Relaxed structures from a DFT study of an O vacancy holding one H in amorphous Ga-Zn oxide (Ga:Zn = 1:1)

They can include metastable forms and reference structures, such as a clean host or a free molecule. Learned potentials proposed many of the starting structures, and made any amorphous part.

A periodic cell (Ga36HO89Zn36, charge -1), relaxed in HSE06:
162
Lattice="12.6973 0 0 0 12.6973 0 0 0 12.6973" pbc="T T T"
O 10.878 9.713 0.007
O 8.137 1.191 0.116
O 5.496 1.041 0.223
O 0.397 7.24 0.217
Zn 7.091 7.242 0.17
Zn 6.74 2.55 0.482
Zn 3.731 1.044 0.866
O 7.385 11.363 0.879
O 2.991 11.929 0.942
Ga 0.549 5.532 0.963
Zn 11.982 8.76 1.235
O 8.032 8.506 1.361
O 10.364 12.483 1.375
Ga 8.514 0.058 1.489
O 5.873 6.199 1.541
Ga 11.326 1.48 1.605
Zn 10.049 4.641 1.586
Zn 1.278 11.629 1.681
O 2.878 7.935 1.878
Ga 6.959 9.868 1.943
O 0.427 1.62 2.011
O 1.829 4.82 2.134
O 11.803 5.407 2.119
O 0.559 9.901 2.143
Zn 1.838 2.915 2.214
O 7.061 3.387 2.21
O 5.337 9.171 2.316
O 10.334 2.864 2.379
O 8.668 5.82 2.352
Zn 4.603 7.345 2.526
O 3.361 1.862 2.602
Ga 6.937 5.161 2.642
O 10.751 8.005 2.585
Ga 8.967 7.623 2.683
Ga 1.72 8.785 2.971
O 7.914 0.694 3.076
O 4.859 12.048 3.303
Ga 11.711 6.683 3.422
O 7.764 10.521 3.457
O 0.781 7.294 3.595
Zn 4.362 10.224 3.603
Ga 7.397 2.354 3.675
Ga 1.968 5.821 3.662
O 1.848 12.315 3.744
Ga 3.578 0.542 3.85
O 11.237 0.834 3.843
Zn 0.475 1.025 3.898
Zn 6.676 12.116 3.866
O 3.632 6.366 4.114
Ga 10.398 2.475 4.175
O 2.575 9.712 4.343
O 6.383 5.275 4.364
O 8.388 7.933 4.45
O 8.748 2.903 4.811
H 5.468 9.694 4.848
Zn 10.648 11.986 4.832
O 6.052 2.225 4.904
O 1.093 5.111 5.101
O 11.128 6.378 5.088
Ga 8.122 9.756 5.07
Ga 1.504 11.041 5.056
O 1.467 2.039 5.195
O 12.402 10.952 5.226
O 9.872 10.246 5.422
O 11.496 3.24 5.494
Zn 7.104 6.654 5.494
Zn 5.638 3.972 5.594
O 3.912 0.544 5.664
O 6.982 11.832 5.743
Ga 0.634 3.519 5.823
Ga 3.804 6.434 5.953
Zn 9.741 7.447 5.974
O 9.754 0.403 6.186
Zn 5.735 0.699 6.173
Zn 0.292 6.665 6.198
O 5.361 7.371 6.218
Zn 10.497 4.842 6.408
O 8.71 5.843 6.412
Ga 5.406 9.238 6.425
Ga 11.412 9.881 6.408
Zn 2.345 1.036 6.633
O 7.306 9.188 6.641
Zn 8.027 2.751 6.67
O 2.269 7.101 6.72
O 4.16 4.769 6.807
Zn 10.949 1.686 6.912
O 12.21 8.354 6.929
O 1.895 11.592 6.871
Ga 8.26 12.385 6.934
O 6.702 4.021 7.36
O 7.179 1.14 7.512
O 9.801 3.186 7.5
O 12.579 0.99 7.639
O 0.965 3.681 7.619
Ga 3.557 10.522 7.575
O 11.739 5.897 7.666
O 9.667 8.225 7.807
O 11.446 10.991 7.862
Ga 0.296 11.936 7.952
Zn 8.077 5.508 8.139
Ga 5.368 4.932 8.284
O 8.414 11.201 8.28
Zn 2.811 3.581 8.367
Ga 2.43 7.696 8.432
Ga 8.223 9.327 8.398
O 2.683 1.571 8.466
Ga 11.335 7.615 8.531
O 2.42 9.502 8.616
O 4.447 11.722 8.702
O 6.478 6.242 8.872
Zn 0.43 2.268 8.973
Zn 0.14 5.082 9.026
O 3.977 7.042 9.217
Ga 9.733 3.274 9.316
O 6.494 9.112 9.278
Ga 3.74 0.502 9.535
Zn 7.021 1.22 9.466
O 4.303 4.173 9.588
O 1.259 6.817 9.58
O 8.875 4.821 9.733
Zn 11.055 10.478 9.711
O 12.197 8.904 9.822
O 0.48 11.627 9.777
O 8.829 1.827 9.921
O 11.508 3.44 9.893
Ga 5.671 7.546 9.861
Zn 5.748 10.787 9.88
O 5.173 1.564 10.018
O 1.697 4.222 10.006
O 9.229 9.612 10.109
Zn 1.252 9.817 10.127
O 11.141 6.558 10.193
Zn 8.701 11.5 10.198
Zn 2.896 5.807 10.385
O 7.01 12.227 10.578
O 0.737 1.773 10.84
Ga 9.687 5.807 11.038
Zn 12.673 7.405 11.035
O 10.381 12.038 11.031
O 2.808 12.438 10.966
Ga 4.748 3.011 11.053
Ga 0.974 0.016 11.192
Zn 9.574 1.168 11.542
Ga 1.72 3.202 11.503
O 5.645 7.255 11.642
O 2.329 9.522 11.727
Ga 11.55 3.432 11.756
Zn 9.503 8.773 11.801
O 5.13 10.866 11.776
O 8.742 7.071 11.877
O 5.88 3.942 12.098
Ga 3.358 10.993 12.124
O 3.275 2.62 12.158
O 10.26 4.608 12.324
O 3.034 6 12.265
Ga 6.296 12.251 12.306
O 11.112 1.851 12.491
O 0.428 4.071 12.516
Zn 4.908 5.604 12.54
Ga 11.12 11.512 12.644
Zn 2.522 7.829 12.689
O 0.195 12.009 12.694

A periodic cell (Ga36O90Zn36), relaxed in r2SCAN:
162
Lattice="12.6973 0 0 0 12.6973 0 0 0 12.6973" pbc="T T T"
O 8.013 1.084 0.006
O 0.228 11.991 0.04
Zn 7.047 7.25 0.085
O 0.396 7.24 0.235
O 5.416 0.97 0.302
Zn 6.63 2.53 0.414
O 7.402 11.341 0.837
Ga 0.543 5.516 0.971
Zn 11.956 8.735 1.184
O 7.978 8.491 1.311
O 3.153 11.509 1.265
O 10.36 12.493 1.374
Ga 8.515 0.041 1.454
Zn 4.075 0.548 1.534
O 5.833 6.285 1.499
Zn 10.023 4.622 1.582
Ga 11.347 1.509 1.655
O 2.964 8.073 1.807
Zn 1.212 11.626 1.761
O 0.475 1.754 1.93
Zn 2.021 2.907 2.029
Ga 6.986 9.891 1.951
O 7.109 3.44 2.061
O 1.894 4.827 2.069
O 11.79 5.374 2.113
O 0.505 9.845 2.097
O 8.663 5.843 2.31
O 10.257 2.852 2.401
Ga 6.919 5.205 2.542
O 10.742 8.004 2.541
Zn 4.647 7.504 2.558
Ga 8.956 7.645 2.636
O 5.368 9.35 2.556
O 3.455 1.912 2.757
Ga 1.725 8.785 2.92
O 7.92 0.725 3.026
Zn 4.006 10.654 3.021
O 4.973 12.359 3.338
Ga 11.734 6.693 3.371
O 7.916 10.549 3.392
Ga 7.386 2.406 3.536
O 0.832 7.255 3.516
Ga 2.033 5.788 3.627
O 1.632 12.267 3.583
O 11.323 0.856 3.774
Zn 0.621 1.161 3.813
Zn 6.791 12.087 3.879
O 3.701 6.406 4.028
Ga 4.334 1.217 4.215
Ga 10.339 2.407 4.199
O 2.616 9.796 4.212
O 6.444 5.268 4.298
O 8.396 7.981 4.416
O 5.834 2.313 4.547
O 8.645 2.85 4.808
Zn 10.84 11.952 4.81
Ga 1.478 11.068 4.929
O 1.137 5.093 5.067
O 11.197 6.444 5.069
Ga 8.213 9.834 5.07
O 1.535 2.047 5.248
O 12.428 10.88 5.335
Zn 7.19 6.634 5.398
O 11.466 3.263 5.476
Zn 5.64 3.986 5.51
O 9.967 10.24 5.467
O 7.214 11.548 5.709
Ga 0.631 3.518 5.806
O 4.089 0.637 5.928
Ga 3.912 6.518 5.857
Zn 9.781 7.479 5.879
O 9.833 0.471 6.032
Zn 0.366 6.661 6.105
O 5.498 7.432 6.162
Zn 10.489 4.863 6.402
O 8.749 5.921 6.437
Ga 11.485 9.736 6.517
O 4.215 4.827 6.649
O 2.364 7.18 6.558
O 4.747 10.37 6.564
Zn 2.382 1.081 6.69
Zn 7.939 2.635 6.657
Zn 5.565 12.343 6.666
O 7.635 9.047 6.772
O 1.858 11.691 6.827
Ga 8.411 12.417 6.847
Zn 10.955 1.762 6.893
O 12.658 8.39 7.022
Ga 5.809 8.972 7.108
O 6.694 3.979 7.299
O 7.106 0.954 7.427
O 9.711 3.173 7.461
O 12.514 0.998 7.64
O 0.919 3.636 7.62
O 11.777 5.873 7.583
O 10.165 8.397 7.61
Ga 3.324 10.779 7.63
O 11.463 10.939 7.926
Ga 0.256 11.959 7.929
Zn 8.004 5.48 8.101
Ga 5.308 4.886 8.186
Ga 8.776 9.458 8.218
O 8.613 11.293 8.24
Ga 2.318 7.73 8.278
Zn 2.696 3.557 8.435
Ga 11.718 7.587 8.532
O 2.572 1.541 8.598
O 2.478 9.525 8.615
O 4.403 11.876 8.713
O 6.374 6.244 8.796
Zn 0.389 2.206 9.003
Zn 12.685 4.983 9.02
O 5.887 9.087 8.991
O 3.799 6.952 9.129
Ga 9.659 3.249 9.285
Zn 6.967 1.175 9.391
O 1.064 6.91 9.392
O 4.245 4.13 9.482
Ga 3.699 0.578 9.708
O 8.829 4.82 9.692
Ga 5.452 7.462 9.825
Zn 11.162 10.558 9.822
O 0.57 11.674 9.767
O 8.775 1.774 9.875
O 11.437 3.398 9.878
O 12.225 8.957 9.941
Zn 5.612 10.757 9.909
O 1.584 4.294 10.003
O 9.186 9.578 10.042
O 5.19 1.583 10.114
Zn 1.289 9.832 10.141
O 11.185 6.512 10.162
Zn 8.708 11.517 10.187
Zn 2.715 5.87 10.337
O 6.966 12.154 10.478
O 0.698 1.791 10.88
Ga 4.689 3.101 11.039
Ga 9.673 5.812 10.984
O 10.397 12.02 11.031
Zn 12.637 7.404 11.096
Ga 0.989 0.04 11.239
O 2.836 12.456 11.176
Zn 9.54 1.181 11.522
Ga 1.672 3.257 11.507
O 5.548 7.288 11.607
O 2.358 9.516 11.708
Ga 11.485 3.429 11.758
O 8.678 7.097 11.756
Zn 9.494 8.764 11.777
O 5.16 10.861 11.805
O 5.864 4.006 12.072
O 3.247 2.798 12.153
O 2.955 6.018 12.207
Ga 3.397 10.933 12.223
O 10.189 4.618 12.304
Ga 6.36 12.3 12.26
O 11.039 1.852 12.517
O 0.351 4.106 12.487
Zn 4.815 5.624 12.553
Zn 2.506 7.836 12.672
O 10.842 9.717 12.667
Ga 11.13 11.519 12.678

A periodic cell (Ga36HO89Zn36, charge +1), relaxed in r2SCAN:
162
Lattice="12.6973 0 0 0 12.6973 0 0 0 12.6973" pbc="T T T"
O 8.063 1.106 0.061
Zn 7.068 7.259 0.141
O 0.389 7.222 0.198
O 5.447 0.946 0.259
Zn 6.661 2.508 0.442
Ga 0.536 5.502 0.934
O 7.379 11.335 0.917
Zn 11.968 8.723 1.19
O 3.117 11.507 1.193
Zn 4.083 0.576 1.449
O 8 8.475 1.393
O 10.351 12.442 1.358
Ga 8.508 0.05 1.497
Zn 10.04 4.567 1.532
O 5.841 6.248 1.508
Ga 11.357 1.428 1.578
Zn 1.217 11.645 1.687
O 2.941 8.104 1.796
O 0.487 1.534 1.922
Zn 1.933 2.862 1.94
Ga 6.975 9.856 1.993
O 1.863 4.786 2.055
O 11.79 5.333 2.087
O 0.477 9.906 2.142
O 7.013 3.353 2.156
O 10.318 2.799 2.329
O 8.651 5.739 2.277
Zn 4.606 7.43 2.542
O 5.349 9.261 2.497
Ga 6.892 5.14 2.558
Ga 8.991 7.518 2.608
O 10.759 7.954 2.553
O 3.372 1.878 2.673
Zn 3.948 10.52 2.834
Ga 1.678 8.773 2.916
O 7.876 0.672 3.09
O 4.754 12.264 3.3
Ga 11.736 6.624 3.373
O 0.813 7.23 3.487
Ga 7.376 2.364 3.646
Ga 2.016 5.761 3.6
O 7.687 10.557 3.552
O 11.277 0.817 3.789
Zn 0.508 1.074 3.846
Zn 6.563 12.139 3.829
O 1.875 12.353 3.768
Ga 3.485 0.742 4.104
Ga 10.401 2.451 4.133
O 3.657 6.406 4.055
O 2.602 9.758 4.204
O 6.373 5.252 4.298
O 8.444 7.815 4.416
O 8.747 2.912 4.767
Zn 10.718 11.962 4.78
O 5.995 2.235 4.852
Ga 8.274 9.591 4.956
Ga 1.529 11.018 5.012
O 1.161 5.099 5.075
O 11.198 6.319 5.064
O 1.564 2 5.168
O 12.433 10.962 5.261
O 11.55 3.198 5.437
O 9.938 10.223 5.36
Zn 5.568 3.991 5.526
Zn 7.152 6.538 5.458
Ga 0.705 3.495 5.762
O 6.878 12.026 5.811
O 3.901 0.624 5.879
Ga 3.825 6.487 5.894
Zn 9.828 7.358 5.947
O 9.796 0.423 6.105
H 6.625 11.148 6.147
Zn 0.335 6.637 6.165
O 5.445 7.376 6.216
Zn 5.672 0.995 6.356
Zn 10.568 4.789 6.396
O 8.751 5.79 6.401
Ga 11.441 9.844 6.402
O 7.3 9.413 6.54
Zn 8.069 2.899 6.622
O 2.284 7.16 6.645
O 4.152 4.812 6.73
Zn 2.222 1.029 6.768
Zn 11.041 1.683 6.842
O 12.264 8.328 6.926
O 1.929 11.547 6.852
Ga 5.494 9.04 7.027
Ga 8.338 12.553 6.98
O 6.675 4.066 7.283
O 7.221 1.267 7.527
O 9.856 3.149 7.458
O 12.673 0.946 7.554
O 0.974 3.622 7.575
O 11.749 5.877 7.643
Ga 3.514 10.567 7.58
O 9.696 8.257 7.704
O 11.42 10.973 7.858
Ga 0.304 11.874 7.929
Zn 8.083 5.503 8.127
Ga 5.337 4.972 8.223
O 8.389 11.275 8.235
Ga 8.308 9.393 8.297
Zn 2.785 3.558 8.383
Ga 2.384 7.696 8.384
Ga 11.359 7.604 8.513
O 2.63 1.548 8.598
O 2.411 9.499 8.607
O 4.404 11.735 8.741
O 6.486 6.254 8.848
O 6.303 9.091 8.942
Zn 0.425 2.221 8.966
Zn 0.119 5.04 8.995
O 3.962 7.011 9.119
Ga 9.742 3.225 9.28
Zn 7.002 1.266 9.509
O 4.288 4.185 9.528
O 1.22 6.831 9.539
Ga 3.723 0.495 9.658
O 8.854 4.761 9.699
Zn 11.068 10.5 9.729
O 11.515 3.403 9.849
Ga 5.62 7.511 9.843
O 12.164 8.91 9.815
O 0.523 11.626 9.76
O 8.853 1.753 9.88
Zn 5.713 10.771 9.867
O 1.653 4.241 9.966
O 9.126 9.605 10.035
O 5.173 1.575 10.066
Zn 1.233 9.792 10.122
O 11.088 6.578 10.172
Zn 8.71 11.538 10.169
Zn 2.863 5.807 10.339
O 6.987 12.194 10.526
O 0.713 1.762 10.842
Ga 4.705 3.068 11.048
Ga 9.65 5.766 11.01
Zn 12.646 7.389 11.024
O 10.4 11.994 11.001
O 2.826 12.427 11.138
Ga 0.975 0.01 11.202
Zn 9.555 1.149 11.541
Ga 1.713 3.212 11.466
O 5.607 7.326 11.622
Ga 11.546 3.382 11.721
Zn 9.531 8.717 11.691
O 2.318 9.485 11.687
O 8.698 7.055 11.83
O 5.165 10.807 11.772
O 5.901 3.964 12.075
Ga 3.384 10.898 12.146
O 3.267 2.762 12.168
O 3.029 6.005 12.213
O 10.236 4.555 12.275
Ga 6.348 12.225 12.285
O 11.099 1.798 12.464
O 0.402 4.041 12.495
Zn 4.882 5.605 12.535
Zn 2.51 7.805 12.648
O 10.86 9.661 12.64
Ga 11.115 11.465 12.637
O 0.205 11.961 12.695

A periodic cell (Ga36HO89Zn36, charge +1), relaxed in HSE06:
162
Lattice="12.6973 0 0 0 12.6973 0 0 0 12.6973" pbc="T T T"
O 8.056 1.096 0.061
Zn 7.09 7.256 0.138
O 0.389 7.213 0.196
O 5.45 0.931 0.269
Zn 6.65 2.504 0.444
Ga 0.53 5.5 0.94
O 7.38 11.331 0.921
Zn 11.955 8.719 1.195
O 3.12 11.495 1.19
O 8.003 8.475 1.403
O 10.35 12.459 1.352
Ga 8.506 0.048 1.493
Zn 4.094 0.559 1.466
Zn 10.04 4.573 1.532
O 5.848 6.247 1.502
Ga 11.357 1.446 1.576
Zn 1.222 11.591 1.659
O 2.945 8.129 1.808
O 0.473 1.578 1.934
Zn 1.946 2.867 1.956
Ga 6.982 9.853 1.997
O 1.855 4.792 2.062
O 11.788 5.339 2.088
O 7.012 3.354 2.159
O 0.476 9.882 2.153
O 10.319 2.805 2.333
O 8.647 5.745 2.277
Ga 6.894 5.139 2.55
Zn 4.609 7.428 2.54
O 5.361 9.258 2.501
Ga 8.99 7.517 2.614
O 10.757 7.942 2.56
O 3.374 1.866 2.683
Zn 3.951 10.503 2.838
Ga 1.677 8.761 2.935
O 7.865 0.671 3.076
O 4.753 12.25 3.307
Ga 11.736 6.62 3.378
O 0.812 7.22 3.491
Ga 7.384 2.361 3.64
Ga 2.01 5.752 3.611
O 7.687 10.55 3.556
O 11.275 0.82 3.795
Zn 0.509 1.073 3.838
Zn 6.568 12.135 3.829
O 1.874 12.352 3.779
Ga 3.482 0.722 4.104
Ga 10.408 2.451 4.131
O 3.647 6.405 4.053
O 2.591 9.76 4.212
O 6.375 5.265 4.284
O 8.451 7.821 4.42
O 8.752 2.894 4.763
Zn 10.719 11.962 4.784
O 6.012 2.24 4.852
Ga 8.279 9.592 4.958
Ga 1.526 11.022 5.017
O 1.154 5.089 5.078
O 11.198 6.315 5.061
O 1.543 2 5.18
O 12.434 10.953 5.253
O 11.543 3.196 5.443
Zn 7.156 6.544 5.447
O 9.94 10.214 5.366
Zn 5.575 4.001 5.506
Ga 0.695 3.493 5.774
O 6.879 12.02 5.812
O 3.901 0.636 5.873
Ga 3.831 6.503 5.886
Zn 9.833 7.353 5.956
O 9.793 0.412 6.113
H 6.646 11.137 6.142
Zn 0.329 6.637 6.167
O 5.442 7.402 6.192
Zn 5.679 0.994 6.341
Zn 10.561 4.788 6.397
O 8.747 5.791 6.403
Ga 11.447 9.854 6.401
O 7.296 9.435 6.536
Zn 8.07 2.884 6.619
O 2.288 7.159 6.644
O 4.17 4.832 6.704
Zn 2.225 1.03 6.765
Zn 11.03 1.681 6.842
O 12.232 8.324 6.918
O 1.921 11.551 6.854
Ga 5.498 9.048 7.025
Ga 8.333 12.546 6.978
O 6.676 4.051 7.277
O 7.223 1.253 7.528
O 9.849 3.148 7.469
O 12.656 0.946 7.573
O 0.969 3.619 7.583
O 11.745 5.883 7.641
Ga 3.504 10.568 7.589
O 9.679 8.246 7.72
O 11.438 10.971 7.858
Ga 0.308 11.884 7.942
Zn 8.074 5.492 8.129
Ga 5.335 4.956 8.199
O 8.4 11.273 8.23
Ga 8.308 9.396 8.296
Zn 2.772 3.537 8.409
Ga 2.386 7.697 8.378
Ga 11.351 7.604 8.514
O 2.633 1.535 8.598
O 2.389 9.498 8.59
O 6.467 6.255 8.809
O 4.39 11.725 8.757
O 6.313 9.089 8.938
Zn 0.402 2.224 8.974
Zn 0.119 5.045 8.989
O 3.957 7.034 9.128
Ga 9.736 3.231 9.287
Zn 7.002 1.264 9.51
O 4.291 4.184 9.509
O 1.223 6.832 9.529
Ga 3.722 0.493 9.665
O 8.862 4.772 9.701
Zn 11.068 10.498 9.723
Ga 5.626 7.504 9.826
O 12.16 8.904 9.817
O 0.526 11.63 9.767
O 8.846 1.771 9.896
O 11.508 3.402 9.855
Zn 5.713 10.768 9.871
O 1.654 4.246 9.97
O 9.128 9.614 10.031
O 5.167 1.576 10.064
Zn 1.232 9.792 10.118
O 11.093 6.571 10.166
Zn 8.709 11.539 10.164
Zn 2.859 5.819 10.337
O 6.987 12.191 10.531
O 0.719 1.763 10.845
Ga 4.702 3.074 11.033
Ga 9.659 5.769 11.012
Zn 12.65 7.375 11.016
O 10.395 11.995 11.006
O 2.824 12.428 11.141
Ga 0.978 0.013 11.204
Ga 1.707 3.216 11.464
Zn 9.554 1.154 11.55
O 5.649 7.314 11.598
Ga 11.545 3.391 11.723
Zn 9.537 8.733 11.683
O 2.319 9.492 11.687
O 8.731 7.061 11.844
O 5.165 10.811 11.773
O 3.266 2.775 12.145
O 5.899 3.954 12.062
Ga 3.388 10.899 12.142
O 3.052 6.026 12.204
O 10.237 4.559 12.274
Ga 6.353 12.222 12.287
O 11.098 1.812 12.465
O 0.401 4.056 12.483
Zn 4.902 5.612 12.521
O 10.861 9.675 12.648
Ga 11.112 11.476 12.639
Zn 2.506 7.812 12.667
O 0.2 11.973 12.695

A periodic cell (Ga36HO89Zn36, charge +1), relaxed in r2SCAN:
162
Lattice="12.6973 0 0 0 12.6973 0 0 0 12.6973" pbc="T T T"
O 8.063 1.109 0.1
Zn 7.13 7.249 0.104
O 0.22 12.022 0.051
O 0.453 7.268 0.195
O 5.457 0.955 0.302
Zn 6.655 2.52 0.421
Ga 0.6 5.52 0.867
O 7.403 11.332 0.919
Zn 12.022 8.77 1.183
O 3.116 11.509 1.235
O 8.046 8.494 1.366
O 10.345 12.463 1.412
Ga 8.495 0.05 1.538
Zn 4.122 0.561 1.51
Zn 10.052 4.604 1.51
O 5.875 6.276 1.474
Ga 11.306 1.47 1.648
Zn 1.224 11.678 1.744
O 2.984 8.167 1.798
O 0.432 1.582 1.995
Zn 1.887 2.851 2.015
O 1.914 4.774 1.993
O 11.852 5.296 1.998
Ga 7 9.859 2.001
O 7.023 3.366 2.14
O 0.506 9.921 2.175
O 8.69 5.768 2.343
O 10.271 2.861 2.374
Ga 6.918 5.164 2.512
Zn 4.64 7.452 2.522
O 10.839 7.907 2.484
O 5.379 9.265 2.521
Ga 9.046 7.576 2.627
O 3.354 1.879 2.696
Ga 1.707 8.784 2.932
Zn 3.966 10.518 2.862
O 7.896 0.66 3.148
Ga 11.81 6.574 3.291
O 4.756 12.267 3.316
O 0.877 7.202 3.449
Ga 2.062 5.731 3.533
O 7.72 10.532 3.547
Ga 7.323 2.339 3.627
O 11.203 0.901 3.821
O 1.83 12.356 3.754
Zn 0.447 1.059 3.904
Zn 6.568 12.086 3.948
O 3.687 6.404 4.022
Ga 3.467 0.732 4.124
Ga 10.364 2.563 4.184
O 6.397 5.234 4.273
O 2.58 9.771 4.254
O 8.706 7.922 4.425
Zn 10.511 12.095 4.743
O 5.893 2.158 4.763
O 8.662 3.074 4.781
O 11.395 6.135 4.979
Ga 8.191 9.605 5.034
Ga 1.465 11.037 5.008
O 1.37 5.047 5.081
O 1.569 1.964 5.181
O 12.353 11.026 5.21
Zn 5.37 3.894 5.355
Zn 7.871 5.066 5.385
O 11.587 3.178 5.481
O 9.738 10.489 5.517
Ga 0.76 3.485 5.764
H 5.907 7.321 5.828
Zn 10.03 7.343 5.767
O 6.773 11.856 5.839
O 3.863 0.593 5.897
Ga 3.643 6.484 5.864
O 9.617 0.545 6.123
Zn 0.325 6.59 6.122
O 5.086 7.692 6.184
Zn 5.698 0.791 6.27
Ga 11.316 10.032 6.371
O 9.143 5.752 6.502
Zn 10.79 4.704 6.561
O 4.203 4.875 6.642
O 7.339 9.181 6.628
O 2.149 7.205 6.66
O 11.597 8.28 6.704
Zn 2.23 1.054 6.815
Zn 8.129 2.637 6.755
Zn 11.006 1.587 6.916
O 6.766 4.049 6.921
O 1.873 11.59 6.853
Ga 8.207 12.334 6.884
Ga 5.538 9.405 7.011
O 9.889 3.097 7.513
O 12.666 0.964 7.605
O 7.175 1.14 7.559
O 1.023 3.647 7.571
Ga 3.472 10.678 7.594
O 11.898 5.94 7.688
O 11.447 10.994 7.918
Ga 5.554 4.906 8.03
Ga 0.317 11.906 8.004
O 9.383 7.884 8.205
Zn 8.409 6.146 8.251
O 8.472 11.194 8.263
Zn 2.843 3.616 8.366
Ga 2.389 7.749 8.4
Ga 8.231 9.342 8.462
O 2.332 9.553 8.539
O 2.622 1.598 8.642
O 6.529 6.349 8.574
Ga 11.237 7.57 8.558
O 4.32 11.763 8.846
Zn 0.431 2.294 8.96
O 6.274 9.166 8.997
O 3.959 7.068 9.103
Zn 0.137 5.134 9.16
Ga 9.712 3.321 9.316
O 4.472 4.189 9.351
Zn 7.016 1.234 9.506
O 1.285 6.922 9.621
Ga 3.708 0.564 9.729
O 8.899 4.916 9.668
Ga 5.65 7.49 9.728
O 12.121 8.897 9.729
Zn 11.006 10.488 9.782
O 0.542 11.654 9.824
O 11.522 3.431 9.851
O 1.765 4.32 9.942
Zn 5.66 10.805 9.936
O 8.798 1.886 9.964
O 5.205 1.583 10.076
Zn 1.221 9.816 10.119
O 11.25 6.448 10.212
O 9.087 9.671 10.205
Zn 8.716 11.6 10.187
Zn 2.915 5.904 10.357
O 6.978 12.202 10.552
O 0.714 1.831 10.859
Ga 4.807 3.154 10.935
Zn 12.675 7.478 11.04
O 10.418 12.065 11.016
Ga 9.748 5.765 11.063
O 2.819 12.511 11.221
Ga 0.97 0.074 11.251
Ga 1.792 3.256 11.427
O 5.746 7.227 11.499
Zn 9.543 1.211 11.576
Ga 11.607 3.336 11.72
O 2.319 9.528 11.672
O 5.149 10.833 11.834
O 8.845 7.044 11.94
Zn 9.478 8.798 11.865
O 3.377 2.841 12.046
O 5.988 3.998 12.025
O 3.091 6.067 12.229
Ga 3.364 10.949 12.18
O 10.247 4.475 12.271
Ga 6.358 12.243 12.317
O 0.458 4.081 12.42
O 11.116 1.79 12.514
Zn 4.936 5.608 12.492
O 10.932 9.729 12.636
Zn 2.531 7.861 12.658
Ga 11.127 11.545 12.66
